Relaxed crystal structures

Li4ScF7 (F-43m), relaxed in r2SCAN:
{"group": "F-43m", "cell": {"a": 8.392}, "sites": [["Li", "16e", 0.3745, 0.3745, 0.3745], ["Sc", "4a", 0, 0, 0], ["F", "4c", 0.25, 0.25, 0.25], ["F", "24f", 0.2422, 0, 0]]}

Li3ScF6 (P321), relaxed in r2SCAN:
{"group": "P321", "cell": {"a": 8.643, "c": 4.768}, "sites": [["Sc", "1a", 0, 0, 0], ["Sc", "2d", "1/3", "2/3", 0.4946], ["Li", "3e", 0.3513, 0, 0], ["Li", "3e", 0.6499, 0, 0], ["Li", "3f", 0.2957, 0, 0.5], ["F", "6g", 0.1104, 0.2291, 0.218], ["F", "6g", 0.4355, 0.889, 0.2501], ["F", "6g", 0.2089, 0.442, 0.7338]]}

Li12ScF15 (C2/m), relaxed in r2SCAN:
{"group": "C2/m", "cell": {"a": 4.912, "b": 8.507, "c": 11.898, "beta": 97.91}, "sites": [["Sc", "2a", 0, 0, 0], ["F", "4i", 0.7234, 0, 0.1118], ["F", "8j", 0.6942, 0.343, 0.1118], ["Li", "4i", 0.4156, 0, 0.2067], ["Li", "8j", 0.3956, 0.3266, 0.2067], ["F", "4i", 0.1023, 0, 0.3071], ["F", "8j", 0.1013, 0.3334, 0.3037], ["Li", "4i", 0.8036, 0, 0.4022], ["Li", "8j", 0.7994, 0.3348, 0.4026], ["F", "2d", 0, 0.5, 0.5], ["F", "4h", 0, 0.1676, 0.5]]}

ScF3 (Pnma), relaxed in r2SCAN:
{"group": "Pnma", "cell": {"a": 5.51, "b": 6.613, "c": 4.67}, "sites": [["Sc", "4c", 0.3677, 0.25, 0.0354], ["F", "4c", 0.5452, 0.25, 0.6566], ["F", "8d", 0.1601, 0.0677, 0.3327]]}

ScF3 (Pnma), relaxed in PBEsol:
{"group": "Pnma", "cell": {"a": 5.473, "b": 6.638, "c": 4.681}, "sites": [["Sc", "4c", 0.3682, 0.25, 0.0364], ["F", "4c", 0.5477, 0.25, 0.6612], ["F", "8d", 0.1587, 0.0687, 0.3296]]}

ScF3 (Pm-3m), relaxed in PBEsol:
{"group": "Pm-3m", "cell": {"a": 4.021}, "sites": [["Sc", "1a", 0, 0, 0], ["F", "3d", 0.5, 0, 0]]}

LiSc2F7 (P4/mbm), relaxed in r2SCAN:
{"group": "P4/mbm", "cell": {"a": 8.151, "c": 4.023}, "sites": [["Li", "2a", 0, 0, 0], ["Sc", "4g", 0.1735, 0.6735, 0], ["F", "2d", 0, 0.5, 0], ["F", "4h", 0.1792, 0.6792, 0.5], ["F", "8i", 0.0678, 0.207, 0]]}

ScF3 (P-3c1), relaxed in r2SCAN:
{"group": "P-3c1", "cell": {"a": 6.404, "c": 6.586}, "sites": [["Sc", "6f", 0.6508, 0, 0.25], ["F", "12g", 0.3784, 0.077, 0.0764], ["F", "4d", "1/3", "2/3", 0.1832], ["F", "2a", 0, 0, 0.25]]}
